Relaxed structures from a DFT study of Cl substituting for Ni at the (101) twin boundary in MnP-type NiSi

They can include metastable forms and reference structures, such as a clean host or a free molecule. Learned potentials proposed many of the starting structures, and made any amorphous part.

A periodic cell (1 Cl, 111 Ni and 112 Si atoms), relaxed in r2SCAN with the first 40 atoms held:
224
Lattice="6.6893 7.5588 0 -6.6893 7.5588 0 0 0 26.6576" pbc="T T T"
Si -4.18 5.128 0.208
Si 2.509 5.129 0.208
Si -0.836 4.463 0.3
Ni -2.244 6.385 0.345
Ni 0.572 6.385 0.345
Ni 4.445 6.385 0.345
Si -0.836 12.023 0.3
Ni 0.572 13.943 0.345
Ni -2.636 4.137 1.7
Ni 0.964 4.137 1.699
Ni -2.636 11.696 1.7
Ni 0.964 11.696 1.699
Si 0.841 1.821 1.822
Ni -4.182 7.773 1.778
Ni 2.507 7.773 1.778
Si -2.514 9.378 1.822
Si 0.841 9.38 1.822
Si 4.175 9.378 1.822
Ni -0.835 7.816 1.908
Ni 5.854 7.816 1.908
Ni -0.835 4.036 24.75
Ni -0.835 11.595 24.75
Si -2.514 5.599 24.836
Si 0.841 5.6 24.835
Si 4.175 5.599 24.836
Si 0.841 13.159 24.835
Ni 2.507 3.994 24.88
Ni 2.507 11.553 24.88
Ni -5.725 7.917 24.958
Ni -2.636 7.916 24.958
Ni 0.964 7.916 24.958
Ni 4.053 7.916 24.958
Ni -2.244 2.605 26.313
Ni 0.572 2.605 26.313
Ni -2.244 10.165 26.313
Ni 0.572 10.164 26.313
Si -0.836 8.243 26.357
Si 5.853 8.243 26.357
Si -4.18 8.908 26.449
Si 2.509 8.908 26.449
Si -2.507 6.302 2.582
Si 0.835 6.3 2.582
Si 4.182 6.301 2.584
Si 0.828 13.858 2.583
Si -0.834 4.362 3.184
Si -0.836 11.921 3.191
Si 2.507 4.397 3.314
Si 2.505 11.957 3.308
Si -4.185 8.854 3.824
Si 2.507 8.855 3.827
Si -0.838 1.296 3.885
Si -0.834 8.855 3.881
Ni -2.506 2.859 4.019
Ni 0.831 2.857 4.026
Ni -2.505 10.417 4.019
Ni 0.83 10.416 4.027
Ni -4.186 6.6 4.126
Ni -0.834 6.564 4.131
Ni 2.507 6.602 4.133
Ni -0.839 14.126 4.139
Ni -2.514 8.192 5.43
Ni 4.173 8.193 5.449
Ni -0.83 4.343 5.486
Ni 2.509 4.35 5.541
Ni -5.85 8.202 5.455
Ni 0.842 8.202 5.456
Ni -0.837 11.911 5.499
Ni 2.502 11.9 5.53
Si -2.508 5.919 5.654
Si 0.835 5.936 5.681
Si 4.182 5.934 5.686
Si 0.835 13.495 5.681
Si 0.837 2.842 6.301
Si -2.507 10.395 6.282
Si 0.826 10.401 6.302
Si 4.182 10.39 6.283
Si -4.174 8.48 7.005
Si -0.844 8.475 7.002
Si 2.51 8.458 7.03
Si 5.849 8.452 7.024
Si -4.179 5.367 7.626
Si -0.841 5.359 7.61
Si 2.507 5.383 7.646
Si -0.838 12.933 7.632
Ni -2.51 6.955 7.743
Ni 4.18 6.948 7.809
Ni -5.845 6.954 7.803
Ni 0.82 6.955 7.803
Ni -0.847 3.099 7.858
Ni 2.529 3.117 7.866
Ni -0.862 10.672 7.863
Ni 2.517 10.661 7.864
Ni -2.506 4.686 9.177
Ni 0.827 4.729 9.162
Ni 4.181 4.733 9.23
Ni 0.841 12.288 9.163
Ni -4.15 8.437 9.261
Ni -0.868 8.437 9.262
Ni 2.52 8.435 9.298
Ni 5.842 8.434 9.297
Si 0.835 2.433 9.401
Si 0.835 9.992 9.401
Si 4.181 9.996 9.481
Si -2.51 10.096 9.643
Si -2.509 6.869 9.946
Si 4.18 6.886 10.07
Si -5.79 6.955 10.092
Si 0.77 6.956 10.091
Si -4.209 4.968 10.719
Si -0.808 4.969 10.721
Si 2.477 5.028 10.738
Si -0.806 12.589 10.738
Ni 0.908 3.48 11.418
Si -4.139 9.477 11.368
Si -0.878 9.476 11.369
Ni 0.761 11.04 11.418
Si -0.81 1.962 11.472
Ni -2.51 3.546 11.498
Si 2.478 9.522 11.473
Ni -3.998 7.144 11.627
Ni -1.021 7.144 11.628
Ni 2.516 7.209 11.582
Ni 5.844 7.21 11.583
Ni -0.585 4.898 12.966
Ni 2.181 5.041 13.027
Si -2.51 8.441 13.026
Ni 2.254 12.458 12.965
Ni -0.512 12.6 13.028
Si -5.821 6.834 13.068
Si 0.803 6.834 13.069
Si 4.18 7.224 13.075
Si -2.51 5.97 13.164
Cl -2.508 11.505 13.247
Si 4.18 10.172 13.525
Ni -4.622 8.784 13.578
Ni -0.399 8.782 13.581
Ni -0.657 1.163 13.674
Si 0.812 3.145 13.652
Ni 2.328 8.721 13.674
Si 0.861 10.702 13.651
Ni -0.965 3.44 15.055
Ni 2.561 3.538 15.077
Ni -2.505 7.336 15.098
Ni 2.637 11.001 15.056
Ni -0.888 11.097 15.075
Si -4.199 5.742 15.168
Si -0.818 5.738 15.171
Si 2.476 5.855 15.224
Ni 4.18 7.378 15.238
Si -0.806 13.413 15.227
Ni -5.802 7.368 15.259
Ni 0.782 7.368 15.261
Si -4.14 8.904 15.829
Si -0.875 8.907 15.832
Si -0.808 1.29 15.952
Si 2.481 8.849 15.952
Si 0.84 3.242 16.546
Si 0.833 10.801 16.547
Si -2.508 10.746 16.648
Si -2.508 3.182 16.668
Si -2.507 6.278 17.175
Si 0.83 6.304 17.238
Si 4.182 6.293 17.245
Si 0.841 13.863 17.238
Ni -0.826 4.72 17.367
Ni 2.513 4.739 17.386
Ni -2.507 8.533 17.441
Ni -0.839 12.298 17.387
Ni 2.5 12.281 17.366
Ni 0.899 1.04 17.46
Ni 0.772 8.6 17.461
Ni 4.182 8.553 17.5
Ni 0.851 3.222 18.842
Ni -4.167 6.931 18.793
Ni -0.852 6.927 18.798
Ni 2.494 6.945 18.812
Ni 5.866 6.942 18.817
Ni 0.817 10.782 18.843
Ni -2.509 3.218 18.889
Ni -2.508 10.794 18.88
Si -0.813 1.637 19.02
Si -4.159 9.199 19.019
Si -0.859 9.191 19.032
Si 2.484 9.203 19.007
Si -0.83 4.72 19.639
Si 2.505 4.739 19.649
Si 2.503 12.285 19.634
Si -0.832 12.292 19.654
Si -2.506 6.642 20.374
Si -5.843 6.653 20.374
Si 0.82 6.653 20.374
Si 4.183 6.659 20.371
Si 0.841 2.189 20.97
Si -2.507 9.748 20.98
Si 0.829 9.748 20.971
Si 4.183 9.732 20.983
Ni -4.175 8.159 21.12
Ni 2.501 8.163 21.119
Ni -2.514 4.438 21.206
Ni 0.839 4.447 21.209
Ni -0.84 8.159 21.163
Ni 5.863 8.162 21.16
Ni -2.514 12.013 21.215
Ni 0.846 12.006 21.209
Ni -0.835 2.798 22.521
Ni 2.508 2.84 22.529
Ni -0.838 10.363 22.523
Ni 2.505 10.393 22.527
Ni -5.854 6.653 22.64
Ni -2.506 6.651 22.637
Ni 0.825 6.653 22.64
Ni 4.185 6.654 22.638
Si -4.18 5.085 22.835
Si -0.84 5.086 22.779
Si 2.506 5.092 22.836
Si -0.834 12.651 22.78
Si -4.18 8.19 23.347
Si 2.506 8.188 23.346
Si -0.838 8.153 23.469
Si 5.855 8.152 23.467
Si 0.833 2.525 24.075
Si -2.506 10.085 24.077
Si 0.831 10.083 24.075
Si 4.183 10.084 24.075

A periodic cell (1 Cl, 111 Ni and 112 Si atoms), relaxed in r2SCAN with the first 40 atoms held:
224
Lattice="6.6893 7.5588 0 -6.6893 7.5588 0 0 0 26.6576" pbc="T T T"
Si -4.18 5.128 0.208
Si 2.509 5.129 0.208
Si -0.836 4.463 0.3
Ni -2.244 6.385 0.345
Ni 0.572 6.385 0.345
Ni 4.445 6.385 0.345
Si -0.836 12.023 0.3
Ni 0.572 13.943 0.345
Ni -2.636 4.137 1.7
Ni 0.964 4.137 1.699
Ni -2.636 11.696 1.7
Ni 0.964 11.696 1.699
Si 0.841 1.821 1.822
Ni -4.182 7.773 1.778
Ni 2.507 7.773 1.778
Si -2.514 9.378 1.822
Si 0.841 9.38 1.822
Si 4.175 9.378 1.822
Ni -0.835 7.816 1.908
Ni 5.854 7.816 1.908
Ni -0.835 4.036 24.75
Ni -0.835 11.595 24.75
Si -2.514 5.599 24.836
Si 0.841 5.6 24.835
Si 4.175 5.599 24.836
Si 0.841 13.159 24.835
Ni 2.507 3.994 24.88
Ni 2.507 11.553 24.88
Ni -5.725 7.917 24.958
Ni -2.636 7.916 24.958
Ni 0.964 7.916 24.958
Ni 4.053 7.916 24.958
Ni -2.244 2.605 26.313
Ni 0.572 2.605 26.313
Ni -2.244 10.165 26.313
Ni 0.572 10.164 26.313
Si -0.836 8.243 26.357
Si 5.853 8.243 26.357
Si -4.18 8.908 26.449
Si 2.509 8.908 26.449
Si -2.507 6.306 2.581
Si 0.835 6.302 2.581
Si 4.181 6.303 2.583
Si 0.827 13.861 2.582
Si -0.835 4.371 3.183
Si -0.838 11.928 3.19
Si 2.507 4.405 3.314
Si 2.507 11.967 3.306
Si -4.187 8.864 3.819
Si 2.51 8.863 3.821
Si -0.842 1.304 3.878
Si -0.835 8.865 3.877
Ni -2.506 2.87 4.016
Ni 0.826 2.867 4.016
Ni -2.508 10.426 4.014
Ni 0.832 10.427 4.014
Ni -4.187 6.611 4.125
Ni -0.834 6.575 4.131
Ni 2.507 6.609 4.132
Ni -0.842 14.132 4.137
Ni -5.859 8.215 5.444
Ni -2.516 8.213 5.433
Ni 0.851 8.216 5.441
Ni 4.173 8.214 5.445
Ni -0.835 4.364 5.487
Ni 2.507 4.373 5.542
Ni -0.84 11.931 5.497
Ni 2.506 11.922 5.528
Si -2.509 5.941 5.653
Si 0.832 5.956 5.686
Si 4.179 5.956 5.69
Si 0.834 13.511 5.679
Si -2.507 2.854 6.281
Si 0.822 2.86 6.28
Si -2.513 10.419 6.275
Si 0.838 10.418 6.278
Si -4.19 8.5 6.99
Si -0.83 8.492 6.983
Si 2.509 8.486 7.023
Si 5.847 8.482 7.021
Si -4.186 5.394 7.628
Si -0.833 5.385 7.619
Si -0.846 12.964 7.634
Si 2.505 5.415 7.655
Ni -2.51 6.982 7.739
Ni 2.499 3.145 7.842
Ni -5.851 6.985 7.799
Ni 0.82 6.984 7.807
Ni 4.177 6.989 7.809
Ni -0.841 10.7 7.829
Ni -0.843 3.132 7.857
Ni 2.511 10.691 7.859
Ni -2.507 4.731 9.172
Ni 0.854 4.777 9.192
Ni 4.168 4.785 9.194
Ni -0.842 8.469 9.248
Ni 0.819 12.336 9.169
Ni -4.18 8.478 9.25
Ni 2.495 8.489 9.286
Ni 5.855 8.49 9.292
Si 0.837 2.494 9.421
Si 0.821 10.048 9.402
Si -2.507 10.052 9.386
Si 4.174 10.034 9.465
Si -2.518 6.925 9.939
Si -5.788 6.99 10.087
Si 0.759 6.98 10.101
Si 4.173 6.958 10.075
Si -4.21 5.027 10.715
Si -0.816 5.014 10.727
Si 2.49 5.102 10.848
Si -0.822 12.669 10.755
Ni 0.886 3.544 11.437
Si -4.17 9.532 11.385
Si -0.85 9.501 11.4
Ni -2.501 11.078 11.365
Ni 0.777 11.092 11.402
Si -0.821 2.016 11.467
Ni -2.527 3.59 11.482
Si 2.473 9.569 11.461
Ni -3.982 7.209 11.635
Ni -1.071 7.198 11.636
Ni 2.487 7.271 11.556
Ni 5.869 7.268 11.575
Ni -0.631 4.908 12.963
Si 0.802 6.806 12.992
Si 4.183 7.377 13.029
Ni 2.229 12.484 12.969
Ni -0.45 12.596 13.046
Si -5.819 6.872 13.062
Si -2.532 8.484 13.075
Si -2.538 6 13.174
Si 4.175 10.22 13.504
Cl -2.587 11.675 13.491
Ni -0.409 8.742 13.62
Ni -4.657 8.824 13.593
Si 0.858 10.664 13.619
Ni -0.662 1.191 13.667
Si 0.804 3.212 13.665
Ni 2.327 8.714 13.659
Ni 2.633 10.993 15.048
Ni -0.991 3.427 15.059
Ni 2.526 3.508 15.115
Ni -2.469 7.311 15.12
Ni -0.862 11.071 15.081
Si -4.194 5.743 15.174
Si -0.801 5.708 15.166
Ni 0.842 7.283 15.215
Ni 4.136 7.314 15.22
Ni -5.809 7.368 15.262
Si -0.797 13.4 15.257
Si 2.468 5.758 15.36
Si -4.126 8.867 15.845
Si -0.833 8.862 15.847
Si -0.832 1.262 15.94
Si 2.485 8.841 15.939
Si 0.811 3.211 16.558
Si 0.847 10.774 16.553
Si -2.524 3.16 16.672
Si -2.494 10.697 16.654
Si -2.502 6.251 17.185
Si 0.842 13.853 17.239
Si 0.822 6.269 17.264
Si 4.186 6.26 17.262
Ni -0.833 4.691 17.379
Ni 2.521 4.686 17.431
Ni -0.83 12.271 17.389
Ni 2.494 12.27 17.372
Ni 0.884 1.023 17.468
Ni -2.483 8.5 17.452
Ni 4.177 8.524 17.492
Ni 0.793 8.557 17.456
Ni -4.167 6.916 18.797
Ni -0.846 6.907 18.807
Ni 2.499 6.918 18.823
Ni 5.861 6.921 18.82
Ni 0.821 10.765 18.848
Ni -2.514 3.202 18.892
Ni 0.849 3.201 18.853
Ni -2.497 10.769 18.887
Si -0.821 1.618 19.024
Si -4.155 9.182 19.014
Si -0.846 9.169 19.037
Si 2.487 9.179 19.011
Si -0.832 4.7 19.648
Si 2.504 12.272 19.639
Si 2.509 4.71 19.679
Si -0.828 12.273 19.661
Si -5.846 6.641 20.376
Si -2.506 6.63 20.377
Si 0.826 6.633 20.382
Si 4.183 6.639 20.38
Si 0.839 2.171 20.975
Si -2.504 9.73 20.985
Si 0.835 9.734 20.973
Si 4.181 9.719 20.986
Ni -4.176 8.145 21.121
Ni 2.503 8.15 21.128
Ni -2.516 4.426 21.209
Ni 0.833 4.43 21.219
Ni -0.834 8.143 21.166
Ni 5.858 8.148 21.165
Ni -2.504 11.995 21.227
Ni 0.85 11.994 21.212
Ni -0.837 2.792 22.523
Ni -4.181 10.391 22.53
Ni -0.835 10.354 22.524
Ni 2.506 10.386 22.529
Ni -5.853 6.647 22.64
Ni -2.505 6.646 22.638
Ni 0.826 6.646 22.645
Ni 4.185 6.647 22.644
Si -4.179 5.08 22.837
Si -0.842 5.081 22.78
Si 2.507 5.085 22.837
Si -0.83 12.646 22.782
Si -4.18 8.185 23.347
Si 2.506 8.184 23.35
Si -0.837 8.149 23.472
Si 5.855 8.148 23.47
Si 0.833 2.524 24.075
Si -2.505 10.084 24.076
Si 0.832 10.082 24.076
Si 4.183 10.082 24.076

A periodic cell (112 Ni and 112 Si atoms), relaxed in r2SCAN with the first 40 atoms held:
224
Lattice="6.6893 7.5588 0 -6.6893 7.5588 0 0 0 26.6576" pbc="T T T"
Si -4.18 5.128 0.208
Si 2.509 5.129 0.208
Si -0.836 4.463 0.3
Ni -2.244 6.385 0.345
Ni 0.572 6.385 0.345
Ni 4.445 6.385 0.345
Si -0.836 12.023 0.3
Ni 0.572 13.943 0.345
Ni -2.636 4.137 1.7
Ni 0.964 4.137 1.699
Ni -2.636 11.696 1.7
Ni 0.964 11.696 1.699
Si 0.841 1.821 1.822
Ni -4.182 7.773 1.778
Ni 2.507 7.773 1.778
Si -2.514 9.378 1.822
Si 0.841 9.38 1.822
Si 4.175 9.378 1.822
Ni -0.835 7.816 1.908
Ni 5.854 7.816 1.908
Ni -0.835 4.036 24.75
Ni -0.835 11.595 24.75
Si -2.514 5.599 24.836
Si 0.841 5.6 24.835
Si 4.175 5.599 24.836
Si 0.841 13.159 24.835
Ni 2.507 3.994 24.88
Ni 2.507 11.553 24.88
Ni -5.725 7.917 24.958
Ni -2.636 7.916 24.958
Ni 0.964 7.916 24.958
Ni 4.053 7.916 24.958
Ni -2.244 2.605 26.313
Ni 0.572 2.605 26.313
Ni -2.244 10.165 26.313
Ni 0.572 10.164 26.313
Si -0.836 8.243 26.357
Si 5.853 8.243 26.357
Si -4.18 8.908 26.449
Si 2.509 8.908 26.449
Si -2.504 6.306 2.581
Si 0.835 6.305 2.582
Si 4.183 6.306 2.583
Si 0.831 13.864 2.583
Si -0.832 4.373 3.189
Si -0.838 11.935 3.194
Si 2.51 4.412 3.316
Si 2.509 11.971 3.307
Si -4.179 8.867 3.821
Si 2.51 8.871 3.824
Si -0.832 1.312 3.88
Si -0.835 8.87 3.876
Ni -2.502 2.876 4.015
Ni 0.837 2.875 4.021
Ni -2.504 10.434 4.019
Ni 0.83 10.436 4.016
Ni -4.179 6.616 4.125
Ni -0.831 6.581 4.133
Ni 2.509 6.619 4.133
Ni -0.837 14.141 4.14
Ni -2.511 8.229 5.442
Ni 0.845 8.234 5.447
Ni 4.181 8.231 5.447
Ni -0.824 4.38 5.494
Ni 2.515 4.392 5.546
Ni -5.838 8.231 5.451
Ni -0.835 11.95 5.504
Ni 2.511 11.937 5.529
Si -2.499 5.957 5.665
Si 0.838 5.974 5.691
Si 4.186 5.976 5.698
Si 0.84 13.526 5.681
Si -2.495 2.877 6.28
Si 0.847 2.88 6.29
Si -2.507 10.438 6.283
Si 0.831 10.441 6.286
Si -0.83 0.947 7.014
Si -4.171 8.526 7.021
Si -0.83 8.518 7.005
Si 2.512 8.515 7.015
Si -4.175 5.421 7.626
Si -0.802 5.403 7.644
Si 2.519 5.441 7.659
Ni -2.492 7.003 7.748
Si -0.858 12.986 7.66
Ni -0.822 3.153 7.85
Ni -5.844 7.01 7.787
Ni 0.833 7.01 7.808
Ni 4.183 7.015 7.813
Ni -0.852 10.729 7.848
Ni 2.517 10.716 7.848
Ni 2.523 3.174 7.868
Ni -2.495 4.772 9.156
Ni 0.912 4.827 9.222
Ni 4.134 4.833 9.247
Ni 0.836 12.374 9.161
Ni -0.808 0.967 9.273
Ni -0.858 8.526 9.266
Ni 2.505 8.527 9.265
Ni -4.144 8.551 9.28
Si 0.861 2.54 9.448
Si 0.826 10.078 9.402
Si 4.194 10.061 9.439
Si -2.495 10.132 9.499
Si -2.514 6.968 9.963
Si -5.763 7.031 10.056
Si 0.776 7.021 10.09
Si 4.179 7.021 10.095
Si -4.175 5.097 10.717
Si -0.816 5.098 10.72
Si -0.811 12.706 10.759
Si 2.534 5.118 11.126
Ni -2.505 3.615 11.434
Ni 0.82 3.614 11.42
Ni 0.838 11.14 11.367
Si -0.825 2.034 11.475
Ni 5.934 7.318 11.543
Ni 2.456 7.353 11.535
Si -4.164 9.633 11.531
Si -0.82 9.559 11.495
Si 2.497 9.61 11.464
Ni -2.432 11.202 11.51
Ni -4.019 7.292 11.596
Ni -1.026 7.265 11.601
Si 4.191 7.094 12.93
Ni -4.371 4.958 12.965
Ni -0.705 4.972 12.974
Si -5.767 6.93 13.026
Si 0.755 6.955 12.966
Ni -0.368 12.564 12.987
Si -2.535 6.421 13.157
Si -2.531 10.203 13.525
Si 4.178 10.353 13.486
Si 0.849 10.583 13.549
Ni -0.758 1.165 13.648
Si 0.809 3.062 13.574
Ni 2.42 8.731 13.645
Ni -0.703 8.749 13.674
Ni -4.338 8.758 13.687
Ni 4.066 4.974 13.803
Ni -0.934 3.415 15.04
Ni -0.907 10.975 15.04
Ni 2.583 10.969 15.038
Ni 2.537 3.378 15.095
Si -0.844 5.724 15.147
Si 2.45 5.627 15.237
Si -4.185 5.729 15.153
Ni 4.121 7.248 15.163
Ni -5.873 7.307 15.218
Ni -2.511 7.334 15.191
Ni 0.869 7.258 15.173
Si -0.861 13.26 15.189
Si -0.873 1.22 15.894
Si -4.199 8.79 15.946
Si -0.822 8.793 15.909
Si 2.504 8.803 15.902
Si -2.52 3.133 16.634
Si 0.8 3.147 16.567
Si -2.507 10.696 16.643
Si 0.835 10.72 16.552
Si -2.514 6.231 17.188
Si 0.825 6.235 17.214
Si 4.161 6.204 17.228
Si 0.822 13.799 17.202
Ni 2.475 4.643 17.41
Ni -0.842 4.67 17.367
Ni -0.826 12.218 17.381
Ni 2.492 12.235 17.363
Ni 0.799 0.954 17.48
Ni -2.496 8.491 17.482
Ni 0.835 8.508 17.459
Ni 4.169 8.476 17.466
Ni -4.189 6.889 18.79
Ni -0.84 6.884 18.8
Ni 2.496 6.887 18.81
Ni 5.837 6.882 18.808
Ni 0.829 10.734 18.846
Ni -2.519 3.182 18.872
Ni 0.818 3.168 18.856
Ni -2.511 10.731 18.88
Si -0.856 1.585 19.031
Si -0.836 9.145 19.029
Si -4.192 9.153 19.006
Si 2.499 9.152 19.008
Si -0.841 4.684 19.639
Si -0.838 12.239 19.648
Si 2.499 12.251 19.629
Si 2.496 4.678 19.66
Si -2.513 6.62 20.363
Si 0.825 6.613 20.374
Si 4.173 6.608 20.372
Si 0.827 14.178 20.365
Si 0.829 2.15 20.976
Si -2.512 9.704 20.986
Si 0.832 9.714 20.97
Si 4.176 9.71 20.977
Ni -4.187 8.125 21.118
Ni 2.503 8.129 21.122
Ni -2.522 4.417 21.203
Ni 0.827 4.412 21.214
Ni -0.838 8.127 21.163
Ni 5.845 8.126 21.163
Ni -2.515 11.969 21.216
Ni 0.843 11.976 21.207
Ni -0.843 2.783 22.521
Ni -0.837 10.343 22.522
Ni -4.187 10.38 22.528
Ni 2.505 10.378 22.525
Ni -5.861 6.637 22.634
Ni -2.509 6.636 22.631
Ni 0.825 6.636 22.639
Ni 4.182 6.634 22.638
Si -4.184 5.073 22.831
Si -0.845 5.073 22.775
Si 2.503 5.074 22.833
Si -0.836 12.632 22.775
Si -4.183 8.176 23.344
Si 2.506 8.175 23.346
Si -0.838 8.142 23.468
Si 5.85 8.141 23.469
Si 0.829 2.52 24.073
Si -2.508 10.081 24.074
Si 0.831 10.079 24.074
Si 4.181 10.08 24.076

A periodic cell (1 Cl, 111 Ni and 112 Si atoms), relaxed in r2SCAN with the first 40 atoms held:
224
Lattice="6.6893 7.5588 0 -6.6893 7.5588 0 0 0 26.6576" pbc="T T T"
Si -4.18 5.128 0.208
Si 2.509 5.129 0.208
Si -0.836 4.463 0.3
Ni -2.244 6.385 0.345
Ni 0.572 6.385 0.345
Ni 4.445 6.385 0.345
Si -0.836 12.023 0.3
Ni 0.572 13.943 0.345
Ni -2.636 4.137 1.7
Ni 0.964 4.137 1.699
Ni -2.636 11.696 1.7
Ni 0.964 11.696 1.699
Si 0.841 1.821 1.822
Ni -4.182 7.773 1.778
Ni 2.507 7.773 1.778
Si -2.514 9.378 1.822
Si 0.841 9.38 1.822
Si 4.175 9.378 1.822
Ni -0.835 7.816 1.908
Ni 5.854 7.816 1.908
Ni -0.835 4.036 24.75
Ni -0.835 11.595 24.75
Si -2.514 5.599 24.836
Si 0.841 5.6 24.835
Si 4.175 5.599 24.836
Si 0.841 13.159 24.835
Ni 2.507 3.994 24.88
Ni 2.507 11.553 24.88
Ni -5.725 7.917 24.958
Ni -2.636 7.916 24.958
Ni 0.964 7.916 24.958
Ni 4.053 7.916 24.958
Ni -2.244 2.605 26.313
Ni 0.572 2.605 26.313
Ni -2.244 10.165 26.313
Ni 0.572 10.164 26.313
Si -0.836 8.243 26.357
Si 5.853 8.243 26.357
Si -4.18 8.908 26.449
Si 2.509 8.908 26.449
Si -2.51 6.306 2.584
Si 0.83 6.306 2.582
Si 4.179 6.307 2.581
Si 0.827 13.863 2.585
Si -0.835 4.376 3.195
Si -0.844 11.934 3.194
Si 2.505 4.414 3.309
Si 2.505 11.968 3.311
Si -4.19 8.861 3.824
Si 2.504 8.875 3.822
Si -0.837 1.313 3.875
Si -0.849 8.87 3.876
Ni -2.504 2.879 4.016
Ni 0.83 2.874 4.018
Ni -2.518 10.432 4.019
Ni 0.819 10.437 4.009
Ni -4.191 6.611 4.133
Ni -0.839 6.581 4.138
Ni 2.502 6.622 4.127
Ni -0.846 14.141 4.138
Ni -2.527 8.218 5.446
Ni 0.831 8.229 5.438
Ni 4.176 8.235 5.442
Ni -0.826 4.391 5.507
Ni 2.504 4.379 5.533
Ni -5.86 8.224 5.453
Ni -0.858 11.948 5.504
Ni 2.494 11.944 5.536
Si -2.509 5.954 5.68
Si 0.835 5.975 5.692
Si 4.171 5.977 5.686
Si 0.816 13.525 5.692
Si -2.503 2.887 6.281
Si 0.831 2.869 6.285
Si -2.525 10.419 6.278
Si 0.807 10.438 6.271
Si -4.201 8.503 7.026
Si -0.84 8.495 7.002
Si 2.498 8.534 6.985
Si 5.84 8.51 7.022
Si -4.211 5.432 7.639
Si 2.509 5.418 7.618
Si -0.798 5.422 7.678
Si -0.908 12.977 7.668
Ni -0.83 3.165 7.85
Ni -5.894 7.005 7.808
Ni -2.518 6.997 7.766
Ni 0.854 7.013 7.82
Ni 4.144 7.022 7.808
Ni -0.871 10.707 7.836
Ni 2.489 10.727 7.828
Ni 2.502 3.15 7.864
Ni -2.522 4.774 9.152
Ni 4.082 4.773 9.224
Ni 0.952 4.853 9.244
Ni 0.776 12.387 9.165
Ni -0.843 0.982 9.291
Ni -4.21 8.505 9.297
Ni -0.855 8.497 9.259
Ni 2.492 8.544 9.254
Si 0.845 2.556 9.445
Si 0.799 10.089 9.388
Si 4.171 10.075 9.418
Si -2.53 10.069 9.453
Si -2.522 6.964 9.995
Si -5.881 7.02 10.099
Si 4.021 6.983 10.078
Si 0.926 7.062 10.135
Si -4.225 5.072 10.696
Si -0.818 5.071 10.692
Si -0.91 12.708 10.741
Si 2.513 5.278 11.092
Si -0.812 2.108 11.45
Ni -2.546 3.6 11.416
Ni 0.896 3.629 11.428
Si -0.83 9.518 11.425
Si 2.419 9.603 11.351
Ni 0.746 11.164 11.366
Ni 5.771 7.324 11.55
Si -4.2 9.538 11.493
Ni -2.475 11.115 11.503
Ni -4.105 7.22 11.591
Ni -0.936 7.233 11.555
Si 0.978 7.074 12.717
Ni -0.73 4.938 12.978
Ni -4.384 4.954 12.964
Si -5.886 6.887 13.013
Ni -0.517 12.527 13.002
Si -2.514 6.432 13.089
Cl 4.112 7.73 13.161
Ni 1.809 5.087 13.333
Si -2.503 9.752 13.447
Si 4.029 4.655 13.529
Ni 2.146 8.87 13.515
Ni -0.561 1.245 13.644
Si 0.875 2.97 13.572
Si -2.504 3.467 13.584
Ni -0.561 8.683 13.628
Si 0.781 10.671 13.577
Ni -4.403 8.638 13.684
Ni 2.708 3.351 15.027
Ni -1.053 10.923 14.991
Ni -0.822 3.433 15.069
Ni 0.935 7.2 15.085
Ni -2.487 7.315 15.143
Ni 2.509 11.005 15.059
Si -0.807 5.728 15.166
Si -4.206 5.759 15.159
Ni -5.929 7.272 15.239
Si -0.843 13.204 15.236
Ni 4.28 7.263 15.335
Si 2.613 5.692 15.367
Si 2.495 8.812 15.841
Si -0.801 1.304 15.941
Si -4.188 8.736 15.931
Si -0.77 8.727 15.881
Si 0.779 10.706 16.54
Si -2.512 3.153 16.582
Si 0.919 3.159 16.573
Si -2.494 10.649 16.702
Si -2.493 6.208 17.166
Si 0.856 6.236 17.189
Si 0.835 13.787 17.239
Ni -0.808 4.667 17.347
Si 4.213 6.227 17.307
Ni 2.529 4.649 17.429
Ni 0.864 8.499 17.447
Ni -0.818 12.194 17.402
Ni 2.506 12.23 17.352
Ni -5.842 8.511 17.493
Ni -2.472 8.462 17.462
Ni 4.167 8.534 17.467
Ni -2.502 3.181 18.843
Ni -4.156 6.881 18.784
Ni -0.82 6.878 18.782
Ni 2.503 6.895 18.818
Ni 5.871 6.892 18.826
Ni 0.832 10.736 18.845
Ni 0.859 3.173 18.857
Ni -2.491 10.726 18.905
Si -0.83 1.599 19.021
Si -4.159 9.142 19.02
Si -0.817 9.132 19.03
Si 2.507 9.166 19.005
Si -0.827 4.672 19.624
Si 2.52 12.241 19.622
Si 2.512 4.69 19.68
Si -0.82 12.244 19.671
Si -5.831 6.618 20.372
Si -2.489 6.611 20.362
Si 0.829 6.612 20.376
Si 4.189 6.618 20.379
Si 0.844 2.15 20.976
Si -2.499 9.701 20.998
Si 0.842 9.715 20.967
Si 4.191 9.713 20.966
Ni -4.169 8.121 21.125
Ni 2.515 8.131 21.115
Ni -2.505 4.414 21.201
Ni 0.834 4.412 21.216
Ni -0.825 8.123 21.166
Ni 5.86 8.13 21.16
Ni -2.503 11.973 21.224
Ni 0.862 11.976 21.209
Ni -0.836 2.783 22.52
Ni -0.827 10.345 22.522
Ni -4.179 10.381 22.53
Ni 2.514 10.378 22.522
Ni -5.848 6.637 22.636
Ni -2.5 6.637 22.632
Ni 0.83 6.635 22.638
Ni 4.189 6.637 22.642
Si -4.171 5.072 22.831
Si -0.839 5.072 22.776
Si 2.509 5.076 22.835
Si -0.825 12.636 22.777
Si -4.178 8.179 23.348
Si 2.509 8.175 23.343
Si -0.833 8.143 23.471
Si 5.855 8.141 23.467
Si 0.832 2.521 24.073
Si -2.502 10.082 24.075
Si 0.838 10.079 24.074
Si 4.185 10.079 24.074
